Relaxed surfaces of AlAsO4 (P2/c)

Miller indices refer to the conventional cell with roughly a = 4.4 Å, b = 5.2 Å, c = 4.7 Å, beta = 92.0°. A slab's termination, or an adsorbate's site, needn't be the most stable one. Unless it was free, the lattice is the bulk crystal's, which may come from another functional.

A (010) slab (8 Al, 8 As and 32 O atoms), relaxed in r2SCAN:
48
Lattice="4.2846 0 0 -0.3262 9.3875 0 0 0 23.2519" pbc="T T F"
O 2.487 5.146 6.054
O 0.759 7.384 6.84
O 2.809 9.291 6.795
O 1.287 2.409 6.85
As 1.765 6.074 7.151
As 2.184 1.106 7.452
Al 3.932 8.211 8.032
Al 0.255 3.318 8.142
O 0.749 5.03 8.196
O 2.955 6.678 8.308
O 1.01 0.313 8.424
O 3.339 1.968 8.403
O 3.171 4.215 9.531
O 1.039 2.655 9.624
O 0.735 7.391 9.587
O 2.94 8.956 9.591
Al 4.059 5.815 9.67
Al -0.008 1.099 9.859
As 2.129 3.48 10.745
As 1.838 8.151 10.729
O 1.174 0.277 11.038
O 3.106 1.95 11.044
O 1.066 4.966 10.962
O 2.914 6.666 10.978
O 3.051 4.314 12.138
O 1.136 2.624 12.162
O 0.937 7.312 12.193
O 2.808 8.993 12.193
As 2.02 5.846 12.394
As 2.11 1.091 12.487
Al -0.06 3.44 13.329
O 0.963 5.002 13.537
Al 3.951 8.159 13.492
O 0.979 0.343 13.612
O 3.206 1.913 13.619
O 3.063 6.566 13.607
O 0.949 2.658 14.772
O 3.277 4.318 14.778
O 2.873 9.021 14.876
Al 0.207 5.652 15.041
O 0.655 7.37 14.971
Al 4.193 1.161 15.159
As 2.129 3.45 15.735
As 1.68 8.406 16.022
O 1.23 4.754 16.332
O 1.009 0.33 16.352
O 3.075 2.25 16.4
O 2.396 7.465 17.111

A (11-1) slab (8 Al, 8 As and 32 O atoms), relaxed in r2SCAN:
48
Lattice="6.2465 0 0 -2.827 6.159 0 0 0 24.403" pbc="T T F"
O 4.366 3.059 7.015
O 0.628 2.943 7.217
O 2.612 1.136 7.339
O 5.301 0.695 7.844
Al 0.895 1.219 7.845
As -0.558 3.979 7.939
O -1.847 5.349 7.907
As 3.897 1.84 8.178
Al 2.628 5.055 8.456
O 0.74 5.032 8.631
O 2.71 3.253 8.96
O -1.043 3.018 9.314
O 1.009 1.393 9.709
O 3.508 1.213 9.918
O 2.686 5.63 10.193
Al 0.837 5.58 10.528
As 2.288 2.549 10.562
O -0.981 5.264 10.715
O 0.978 3.702 10.901
As 0.577 0.275 11.089
Al -0.846 3.371 11.117
O 3.571 3.336 11.477
O -0.694 1.555 11.699
O 1.82 1.398 11.952
O 1.007 5.871 12.451
O 3.521 5.714 12.704
O -0.744 3.933 12.926
As 5.078 0.835 13.314
Al 3.673 3.898 13.286
O 1.849 3.567 13.502
O 3.808 2.005 13.687
As 0.539 4.72 13.841
Al 1.99 1.689 13.875
O 0.141 1.639 14.21
O -0.681 6.056 14.484
O 1.818 5.876 14.694
O 3.87 4.251 15.089
O 0.117 4.016 15.443
O 2.087 2.237 15.772
Al 0.199 2.214 15.947
As -1.07 5.429 16.225
O 4.674 1.92 16.496
As 3.385 3.29 16.464
O 0.353 0.415 16.559
Al 1.932 6.05 16.558
O 0.216 6.133 17.064
O 2.199 4.326 17.186
O -1.539 4.21 17.388

A (110) slab (8 Al, 8 As and 32 O atoms), relaxed in r2SCAN:
48
Lattice="4.6966 0 0 0.1488 6.7752 0 0 0 26.4279" pbc="T T F"
O 1.016 1.315 6.559
O 1.671 4.976 6.637
Al 1.456 3.144 7.243
As 1.149 6.517 7.282
O 3.039 2.613 7.723
O 4.277 6.094 7.671
O 1.913 0.096 8.728
O 0.466 3.516 8.729
As 3.605 2.732 9.336
Al 3.648 6.164 9.36
O 4.323 1.139 9.521
O 2.779 4.463 9.495
O 2.05 2.317 10.267
O 0.505 5.627 10.277
Al 1.158 0.608 10.417
As 1.263 4.043 10.432
O 4.405 3.24 10.995
O 2.869 6.624 11.08
O 1.975 4.22 12.032
O 0.294 0.84 12.095
As 3.445 0.026 12.676
Al 3.526 3.452 12.702
O 2.645 1.749 12.829
O 4.32 5.197 12.834
O 0.377 2.941 13.594
O 2.052 6.389 13.599
Al 1.171 4.686 13.726
As 1.103 1.337 13.752
O 4.254 0.522 14.333
O 2.721 3.918 14.395
O 1.828 1.514 15.348
O 0.291 4.898 15.433
Al 3.39 0.755 16.011
As 3.434 4.094 15.996
O 4.192 2.511 16.151
O 2.646 5.82 16.161
O 0.225 0.224 16.907
O 1.918 3.675 16.932
Al 1.049 1.974 17.068
As 1.091 5.406 17.091
O 2.634 1.267 17.699
O 4.231 4.622 17.699
O 1.657 5.525 18.705
O 0.419 2.044 18.757
As 3.548 1.62 19.146
Al 3.241 4.994 19.185
O 3.025 3.162 19.791
O 3.532 0.047 19.869
